Relaxed structures: I41/a CaWO4(001) on P42/nmc ZrO2(001)

1 cell of CaWO4(001) on 2 of ZrO2(001), with [010] along [110]; the film is strained by −2.6% and −2.6% in the plane and +1.9% along its normal. The learned potential PET-MAD placed the film on the substrate, for up to three pairs of terminations. DFT then relaxed up to 6 Å on each side of the interface, with the rest of the substrate held and the rest of the film rigid, and the same atoms of each slab alone.

The interface (7 Ca, 56 O, 7 W and 14 Zr atoms), relaxed in r2SCAN+rVV10:
84
Lattice="3.5958 3.5958 0 -3.5958 3.5958 0 0 0 51.2" pbc="T T F"
O -1.817 3.603 6.799
O 1.779 3.603 6.799
Zr 1.781 1.804 7.746
Zr 1.781 5.4 7.746
O -0.016 1.808 8.684
O -0.016 5.404 8.684
O -1.815 3.605 9.416
O 1.781 3.605 9.416
Zr -0.019 3.597 10.386
Zr 3.577 3.597 10.386
O -0.007 1.799 11.391
O -0.007 5.395 11.391
O -1.8 3.596 11.996
O 1.796 3.596 11.996
Zr -1.798 1.798 13.006
Zr 1.798 1.798 13.006
O 0 1.798 14.047
O 0 5.394 14.047
O -1.798 3.596 14.565
O 1.798 3.596 14.565
Zr 0 0 15.606
Zr 0 3.596 15.606
O 0 1.798 16.647
O 0 5.394 16.647
O -1.798 3.596 17.166
O 1.798 3.596 17.166
Zr -1.798 1.798 18.207
Zr 1.798 1.798 18.207
O 0.001 1.8 19.236
O -0.001 5.397 19.237
O -1.798 3.596 19.787
O 1.798 3.603 19.787
Zr 0 0.005 20.818
Zr 0 3.601 20.809
O 0.008 1.808 21.829
O -0.003 5.394 21.829
O -1.805 3.605 22.422
O 1.812 3.598 22.421
Zr -1.793 1.803 23.401
Zr 1.803 1.804 23.457
O -0.04 1.772 24.428
O 0.05 5.436 24.429
O 1.648 3.485 25.086
O -1.636 3.724 25.087
W 0.006 3.605 25.915
Ca 0.006 0.009 26.235
O -0.249 2.261 27.051
O 0.262 4.95 27.051
O 2.163 3.251 28.093
O -2.149 3.961 28.093
Ca -1.793 1.808 29.006
W 1.804 1.808 29.072
O 0.322 2.132 30.019
O -0.312 5.083 30.022
O -2.13 3.334 30.91
O 2.14 3.88 30.912
W 0.005 0.009 31.902
Ca 0.005 3.605 31.9
O 0.283 1.472 32.889
O -0.262 5.737 32.892
O -1.514 3.269 33.781
O 1.537 3.939 33.776
W -1.793 1.806 34.768
Ca 1.803 1.807 34.77
O -0.331 1.534 35.76
O 0.341 5.679 35.757
O 1.466 3.334 36.648
O -1.456 3.88 36.649
Ca 0.005 0.009 37.637
W 0.005 3.605 37.639
O -0.262 2.141 38.63
O 0.283 5.068 38.627
O 2.106 3.271 39.545
O -2.086 3.938 39.542
Ca -1.793 1.807 40.544
W 1.804 1.806 40.516
O 0.337 2.085 41.492
O -0.327 5.126 41.492
O -2.068 3.321 42.449
O 2.078 3.89 42.447
W 0.004 0.008 43.372
Ca 0.004 3.604 43.356
O 0.214 1.449 44.366
O -0.209 5.756 44.364

The strained slab of I41/a CaWO4(001) alone (7 Ca, 28 O and 7 W atoms), relaxed in r2SCAN+rVV10:
42
Lattice="3.5958 3.5958 0 -3.5958 3.5958 0 0 0 33.6" pbc="T T F"
O 1.43 3.41 7.232
O -1.428 3.812 7.233
Ca 0.001 0.012 8.229
W 0.001 3.609 8.244
O -0.268 2.075 9.161
O 0.271 5.14 9.166
O 2.062 3.286 10.076
O -2.057 3.931 10.077
Ca -1.794 1.81 11.05
W 1.803 1.81 11.052
O 0.343 2.101 12.035
O -0.334 5.118 12.037
O -2.129 3.336 12.941
O 2.14 3.883 12.943
W 0.006 0.011 13.933
Ca 0.006 3.608 13.931
O 0.283 1.474 14.92
O -0.262 5.739 14.923
O -1.514 3.271 15.812
O 1.538 3.942 15.807
W -1.792 1.809 16.799
Ca 1.804 1.81 16.801
O -0.331 1.536 17.791
O 0.341 5.681 17.788
O 1.467 3.336 18.679
O -1.456 3.883 18.68
Ca 0.006 0.012 19.668
W 0.006 3.607 19.671
O -0.262 2.143 20.661
O 0.283 5.07 20.658
O 2.106 3.273 21.576
O -2.086 3.94 21.573
W 1.804 1.809 22.547
Ca -1.792 1.81 22.575
O 0.338 2.087 23.523
O -0.326 5.128 23.523
O -2.067 3.323 24.48
O 2.079 3.893 24.478
W 0.004 0.01 25.403
Ca 0.005 3.607 25.387
O 0.214 1.451 26.397
O -0.208 5.759 26.395
